Relaxed structures from a DFT study of these cases:
- pseudomorphic Zn on W(110)
- Zn (P63/mmc)

They can include metastable forms and reference structures, such as a clean host or a free molecule. Learned potentials proposed many of the starting structures, and made any amorphous part.

Whole layers (W8Zn), relaxed in PBEsol with the first 2 atoms held:
9
Lattice="2.7319 0 0 1.8212 2.5756 0 0 0 37.5154" pbc="T T F"
W 0 0 1.996
W 0.911 1.288 4.226
W 2.731 0.001 6.459
W 3.64 1.289 8.687
W 2.729 0.001 10.924
W 3.639 1.289 13.154
W 2.728 0.002 15.389
W 3.638 1.29 17.588
Zn 2.717 0.009 19.742

Whole layers (W8Zn), relaxed in rev-vdW-DF2 with the first 2 atoms held:
9
Lattice="2.747 0 0 1.8314 2.5899 0 0 0 37.7237" pbc="T T F"
W 0 0 2.007
W 0.916 1.295 4.249
W 1.832 2.588 6.495
W 0.917 1.291 8.735
W 1.833 2.585 10.985
W 0.917 1.289 13.227
W 1.836 2.582 15.474
W 0.927 1.282 17.684
Zn 2.538 0.142 19.876

Whole layers (W8Zn), relaxed in RPBE with the first 2 atoms held:
9
Lattice="2.7691 0 0 1.8461 2.6108 0 0 0 38.0271" pbc="T T F"
W 0 0 2.023
W 0.923 1.305 4.284
W 1.846 2.61 6.548
W 0.924 1.304 8.806
W 1.847 2.608 11.074
W 0.923 1.303 13.334
W 1.848 2.607 15.599
W 0.93 1.298 17.825
Zn 2.622 0.101 20.051

Whole layers (W8Zn), relaxed in r2SCAN+rVV10 with the first 2 atoms held:
9
Lattice="2.738 0 0 1.8254 2.5814 0 0 0 37.6" pbc="T T F"
W 0 0 2
W 0.913 1.291 4.236
W 1.826 2.58 6.475
W 0.914 1.288 8.709
W 1.827 2.577 10.95
W 0.915 1.285 13.185
W 1.828 2.575 15.425
W 0.916 1.284 17.63
Zn 1.835 2.571 19.785

Whole layers (W8Zn2), relaxed in PBEsol with the first 2 atoms held:
10
Lattice="2.7319 0 0 1.8212 2.5756 0 0 0 37.5154" pbc="T T F"
W 0 0 1.995
W 0.911 1.288 4.226
W 2.731 0.001 6.458
W 3.64 1.289 8.686
W 2.728 0.003 10.923
W 3.636 1.292 13.153
W 2.727 0.003 15.385
W 0.914 1.285 17.59
Zn 2.464 0.189 19.756
Zn 1.174 1.104 21.89

Whole layers (W8Zn2), relaxed in rev-vdW-DF2 with the first 2 atoms held:
10
Lattice="2.747 0 0 1.8314 2.5899 0 0 0 37.7237" pbc="T T F"
W 0 0 2.007
W 0.916 1.295 4.249
W 0 0 6.494
W 3.662 1.295 8.735
W 2.746 0.001 10.983
W 3.66 1.297 13.226
W 2.746 0.001 15.471
W 0.924 1.289 17.688
Zn 2.441 0.218 19.882
Zn 1.197 1.103 22.106

Whole layers (W8Zn2), relaxed in RPBE with the first 2 atoms held:
10
Lattice="2.7691 0 0 1.8461 2.6108 0 0 0 38.0271" pbc="T T F"
W 0 0 2.023
W 0.923 1.305 4.284
W 2.769 0 6.548
W 3.691 1.306 8.806
W 2.767 0.001 11.073
W 3.689 1.308 13.334
W 2.767 0.001 15.596
W 0.929 1.301 17.829
Zn 2.487 0.199 20.059
Zn 1.228 1.096 22.367

Whole layers (W8Zn2), relaxed in r2SCAN+rVV10 with the first 2 atoms held:
10
Lattice="2.738 0 0 1.8254 2.5814 0 0 0 37.6" pbc="T T F"
W 0 0 2
W 0.913 1.291 4.236
W 2.738 0 6.475
W 3.65 1.291 8.708
W 2.737 0 10.95
W 0.912 1.29 13.186
W 2.737 0 15.423
W 3.643 1.294 17.634
Zn 1.979 2.471 19.795
Zn 3.284 1.546 21.922

Whole layers (W8Zn2), relaxed in r2SCAN+rVV10 with the first 2 atoms held:
10
Lattice="2.738 0 0 1.8254 2.5814 0 0 0 37.6" pbc="T T F"
W 0 0 2
W 0.913 1.291 4.236
W 1.826 2.581 6.475
W 0.913 1.289 8.708
W 1.826 2.58 10.95
W 0.912 1.289 13.186
W 1.825 2.579 15.423
W 0.918 1.285 17.633
Zn 2.572 0.115 19.795
Zn 1.266 1.041 21.923

Whole layers (W8Zn3), relaxed in PBEsol with the first 2 atoms held:
11
Lattice="2.7319 0 0 1.8212 2.5756 0 0 0 37.5154" pbc="T T F"
W 0 0 1.995
W 0.911 1.288 4.226
W 0 0 6.458
W 0.911 1.288 8.687
W 0 0 10.925
W 3.642 1.289 13.155
W 1.823 2.575 15.386
W 0.919 1.282 17.595
Zn 2.432 0.213 19.767
Zn 1.122 1.142 21.846
Zn 2.398 0.238 24

Whole layers (W8Zn3), relaxed in rev-vdW-DF2 with the first 2 atoms held:
11
Lattice="2.747 0 0 1.8314 2.5899 0 0 0 37.7237" pbc="T T F"
W 0 0 2.007
W 0.916 1.295 4.249
W 1.833 2.589 6.495
W 0.918 1.293 8.735
W 1.835 2.588 10.985
W 0.918 1.293 13.228
W 1.837 2.586 15.471
W 0.929 1.285 17.692
Zn 2.423 0.229 19.889
Zn 1.146 1.136 22.039
Zn 2.356 0.27 24.316

Whole layers (W8Zn3), relaxed in RPBE with the first 2 atoms held:
11
Lattice="2.7691 0 0 1.8461 2.6108 0 0 0 38.0271" pbc="T T F"
W 0 0 2.023
W 0.923 1.305 4.284
W 0.001 0.001 6.548
W 0.925 1.307 8.806
W 0.003 0.002 11.074
W 0.925 1.309 13.334
W 0.004 0.003 15.595
W 0.934 1.303 17.831
Zn 2.464 0.221 20.063
Zn 1.176 1.127 22.294
Zn 2.411 0.243 24.662

Whole layers (W8Zn3), relaxed in r2SCAN+rVV10 with the first 2 atoms held:
11
Lattice="2.738 0 0 1.8254 2.5814 0 0 0 37.6" pbc="T T F"
W 0 0 2
W 0.913 1.291 4.236
W 2.738 0 6.476
W 3.651 1.292 8.709
W 2.738 0.002 10.952
W 3.65 1.294 13.189
W 2.738 0.003 15.424
W 0.918 1.291 17.637
Zn 2.527 0.153 19.804
Zn 1.197 1.097 21.873
Zn 2.483 0.187 24.017

Whole layers (W8Zn3), relaxed in r2SCAN+rVV10 with the first 2 atoms held:
11
Lattice="2.738 0 0 1.8254 2.5814 0 0 0 37.6" pbc="T T F"
W 0 0 2
W 0.913 1.291 4.236
W 2.739 0.001 6.476
W 3.652 1.293 8.71
W 0.002 0.002 10.953
W 0.916 1.292 13.189
W 0.003 0.001 15.424
W 3.65 1.295 17.638
Zn 2.047 2.428 19.805
Zn 3.375 1.487 21.875
Zn 2.089 2.397 24.018

Whole layers (W8Zn3), relaxed in r2SCAN+rVV10 with the first 2 atoms held:
11
Lattice="2.738 0 0 1.8254 2.5814 0 0 0 37.6" pbc="T T F"
W 0 0 2
W 0.913 1.291 4.236
W 1.827 2.581 6.475
W 0.916 1.289 8.709
W 1.829 2.58 10.952
W 0.916 1.29 13.189
W 1.83 2.58 15.424
W 0.921 1.287 17.638
Zn 2.473 0.19 19.81
Zn 1.14 1.133 21.894
Zn 2.593 2.041 24.07

Whole layers (W8Zn), relaxed in r2SCAN+rVV10 with the first 2 atoms held:
9
Lattice="2.738 0 0 1.8254 2.5814 0 0 0 37.6" pbc="T T F"
W 0 0 2
W 0.913 1.291 4.236
W 0 0.001 6.475
W 3.65 1.292 8.71
W 2.737 0.002 10.949
W 0.914 1.292 13.181
W 1.832 2.579 15.392
Zn 3.399 1.472 17.583
W 1.968 2.483 19.738

Whole layers (W8Zn), relaxed in r2SCAN+rVV10 with the first 2 atoms held:
9
Lattice="2.738 0 0 1.8254 2.5814 0 0 0 37.6" pbc="T T F"
W 0 0 2
W 0.913 1.291 4.236
W 2.738 0 6.475
W 0.912 1.291 8.71
W 0 0 10.949
W 3.649 1.292 13.181
W 2.73 0.005 15.392
Zn 1.164 1.112 17.583
W 2.593 0.102 19.738

Whole layers (W8Zn), relaxed in PBEsol with the first 2 atoms held:
9
Lattice="2.7319 0 0 1.8212 2.5756 0 0 0 37.5154" pbc="T T F"
W 0 0 1.996
W 0.911 1.288 4.226
W 1.821 2.575 6.458
W 3.641 1.288 8.687
W 2.73 0 10.921
W 0.912 1.286 13.148
W 1.831 2.567 15.353
Zn 3.316 1.518 17.548
W 1.908 2.512 19.698

Whole layers (W8Zn), relaxed in rev-vdW-DF2 with the first 2 atoms held:
9
Lattice="2.747 0 0 1.8314 2.5899 0 0 0 37.7237" pbc="T T F"
W 0 0 2.007
W 0.916 1.295 4.249
W 0.002 0 6.493
W 0.918 1.295 8.735
W 0.003 0.001 10.981
W 0.923 1.294 13.22
W 1.849 2.582 15.437
Zn 3.314 1.547 17.658
W 1.915 2.536 19.833

Whole layers (W8Zn), relaxed in RPBE with the first 2 atoms held:
9
Lattice="2.7691 0 0 1.8461 2.6108 0 0 0 38.0271" pbc="T T F"
W 0 0 2.023
W 0.923 1.305 4.284
W 1.846 2.61 6.547
W 3.691 1.305 8.807
W 2.767 0 11.07
W 0.923 1.303 13.328
W 1.854 2.602 15.561
Zn 3.343 1.549 17.821
W 1.927 2.549 20.03
